Relaxed structures from a DFT study of the gas-phase ligand exchange Ru(Me-amd)2(CO)2 + AlH3 → RuH(Me-amd)(CO)2 + AlH2(Me-amd); Me-amd: N,N'-dimethylacetamidinate

They can include metastable forms and fragments. Learned potentials proposed many of the starting structures.

A free molecule (10 C, 18 H, 4 N, 2 O and 1 Ru atoms, singlet), relaxed in ωB97X-D3(BJ):
35
pbc="F F F"
Ru 1.211 -0.455 -0.448
C -0.334 1.938 1.243
H 0.083 2.722 0.593
H -1.383 1.77 0.926
H -0.359 2.34 2.272
N 0.474 0.754 1.133
C 0.398 -0.281 1.962
C -0.346 -0.257 3.27
H -0.12 0.665 3.823
H -0.093 -1.118 3.901
H -1.432 -0.276 3.08
N 1.02 -1.324 1.439
C 1.092 -2.655 1.977
H 0.302 -3.309 1.564
H 2.062 -3.105 1.715
H 1.006 -2.672 3.076
C -2.04 -1.087 -0.387
H -2.394 -0.401 0.409
H -2.868 -1.217 -1.107
H -1.857 -2.065 0.083
N -0.828 -0.633 -1.013
C -0.745 0.4 -1.841
C -1.927 1.119 -2.432
H -2.264 1.912 -1.745
H -1.672 1.588 -3.392
H -2.766 0.428 -2.59
N 0.522 0.737 -2.018
C 1.004 1.89 -2.73
H 0.364 2.153 -3.589
H 1.079 2.781 -2.078
H 2.013 1.683 -3.12
C 2.974 0.099 -0.172
O 4.045 0.476 -0.009
C 1.74 -1.858 -1.565
O 2.041 -2.741 -2.232

A free molecule (6 C, 10 H, 2 N, 2 O and 1 Ru atoms, singlet), relaxed in ωB97X-D3(BJ):
21
pbc="F F F"
Ru -1.353 0.967 0.444
C -0.656 -2.294 0.724
H -0.827 -2.726 -0.28
H 0.132 -2.889 1.22
H -1.58 -2.431 1.304
N -0.331 -0.888 0.68
C 0.785 -0.418 0.125
C 1.902 -1.282 -0.385
H 2.844 -0.723 -0.453
H 1.647 -1.649 -1.392
H 2.048 -2.156 0.264
N 0.738 0.908 0.027
C 1.71 1.688 -0.702
H 1.493 2.756 -0.556
H 2.74 1.513 -0.344
H 1.688 1.491 -1.79
C -1.8 2.755 0.125
O -2.05 3.848 -0.115
C -3.111 0.548 0.922
O -4.187 0.252 1.183
H -1.832 0.731 -1.001

The products' complex (1 Al, 10 C, 21 H, 4 N, 2 O and 1 Ru atoms, singlet), relaxed in ωB97X-D3(BJ):
39
pbc="F F F"
Ru 0.906 -1.228 -0.486
C 0.953 -0.431 2.487
H 0.582 0.248 3.272
H 0.293 -1.308 2.475
H 1.961 -0.781 2.775
N 0.927 0.185 1.166
C 1.342 1.427 1.031
C 2.158 2.136 2.085
H 3.026 2.617 1.613
H 2.523 1.456 2.862
H 1.56 2.931 2.557
N 0.973 2.085 -0.073
C 1.574 3.363 -0.421
H 1.418 4.138 0.351
H 2.659 3.271 -0.601
H 1.111 3.723 -1.35
C -1.852 -2.654 1.112
H -1.131 -3.353 1.556
H -2.641 -3.242 0.615
H -2.311 -2.071 1.928
N -1.153 -1.781 0.188
C -1.747 -1.024 -0.652
C -3.222 -0.94 -0.914
H -3.49 -1.572 -1.777
H -3.804 -1.274 -0.046
H -3.501 0.097 -1.149
N -0.836 -0.217 -1.373
C -1.05 -0.214 -2.832
H -1.989 0.29 -3.115
H -0.224 0.335 -3.301
H -1.058 -1.239 -3.237
C 2.295 -2.131 0.35
O 3.177 -2.675 0.845
C 1.015 -2.403 -1.918
O 1.115 -3.114 -2.815
Al -0.755 1.602 -0.67
H -1.787 1.608 0.562
H -1.084 2.55 -1.924
H 2.069 -0.408 -1.176

An intermediate (1 Al, 10 C, 21 H, 4 N, 2 O and 1 Ru atoms, singlet), relaxed in ωB97X-D3(BJ):
39
pbc="F F F"
Ru 1.477 -0.835 0.083
C 0.52 2.1 1.318
H 1.323 2.529 0.703
H -0.439 2.44 0.882
H 0.609 2.531 2.331
N 0.652 0.665 1.315
C -0.059 -0.182 2.04
C -1.004 0.198 3.15
H -0.663 -0.226 4.107
H -2.011 -0.198 2.949
H -1.073 1.288 3.258
N 0.172 -1.424 1.646
C -0.271 -2.615 2.317
H -0.509 -3.397 1.579
H 0.506 -3.027 2.989
H -1.179 -2.444 2.92
C -1.282 -1.791 -0.93
H -1.976 -1.685 -0.079
H -1.869 -1.938 -1.852
H -0.706 -2.709 -0.762
N -0.36 -0.666 -1.039
C -0.776 0.459 -1.574
C -2.235 0.734 -1.849
H -2.493 1.741 -1.495
H -2.427 0.71 -2.934
H -2.9 0.015 -1.359
N 0.138 1.378 -1.901
C -0.252 2.703 -2.355
H -0.789 3.27 -1.574
H 0.659 3.267 -2.6
H -0.886 2.681 -3.259
C 2.968 -0.972 1.219
O 3.86 -1.045 1.928
C 1.952 -2.385 -0.883
O 2.215 -3.336 -1.461
Al 1.854 0.664 -2.249
H 1.827 -0.454 -3.387
H 2.868 1.895 -2.402
H 2.56 0.065 -0.791

The reactants' complex (1 Al, 10 C, 21 H, 4 N, 2 O and 1 Ru atoms, singlet), relaxed in ωB97X-D3(BJ):
39
pbc="F F F"
Ru 1.023 -0.547 -0.462
C 0.636 -2.76 1.876
H -0.406 -3.034 1.63
H 1.301 -3.5 1.403
H 0.755 -2.849 2.968
N 0.962 -1.442 1.401
C 0.883 -0.304 2.073
C 0.756 -0.149 3.559
H 0.906 -1.1 4.084
H -0.251 0.229 3.791
H 1.494 0.579 3.927
N 0.937 0.711 1.221
C 1.163 2.085 1.597
H 2.203 2.258 1.933
H 0.968 2.73 0.73
H 0.475 2.412 2.394
C -1.99 -1.433 -1.104
H -3.007 -1.113 -1.38
H -1.566 -2.042 -1.92
H -2.072 -2.062 -0.207
N -1.123 -0.286 -0.775
C -0.858 0.583 -1.854
C -1.957 1.12 -2.716
H -1.647 2.009 -3.279
H -2.273 0.345 -3.433
H -2.822 1.368 -2.083
N 0.405 0.796 -1.946
C 1.077 1.703 -2.847
H 0.381 2.283 -3.469
H 1.695 2.399 -2.26
H 1.748 1.128 -3.504
C 2.888 -0.429 -0.412
O 4.027 -0.326 -0.386
C 1.106 -2.019 -1.628
O 1.189 -2.949 -2.293
Al -2.063 0.757 0.674
H -1.482 2.251 0.563
H -3.581 0.69 0.11
H -1.882 -0.091 2.025

A free molecule (6 C, 10 H, 2 N, 2 O and 1 Ru atoms, singlet), relaxed in ωB97X-V:
21
pbc="F F F"
Ru -1.322 0.952 0.45
C -0.652 -2.282 0.751
H -0.83 -2.685 -0.265
H 0.138 -2.892 1.227
H -1.573 -2.432 1.334
N -0.321 -0.874 0.747
C 0.776 -0.4 0.16
C 1.858 -1.269 -0.419
H 2.804 -0.721 -0.525
H 1.548 -1.618 -1.42
H 2.024 -2.157 0.207
N 0.752 0.928 0.093
C 1.711 1.695 -0.672
H 1.505 2.766 -0.529
H 2.748 1.515 -0.336
H 1.66 1.489 -1.759
C -1.772 2.735 0.094
O -2.024 3.823 -0.166
C -3.089 0.519 0.893
O -4.168 0.213 1.135
H -1.771 0.696 -1.001
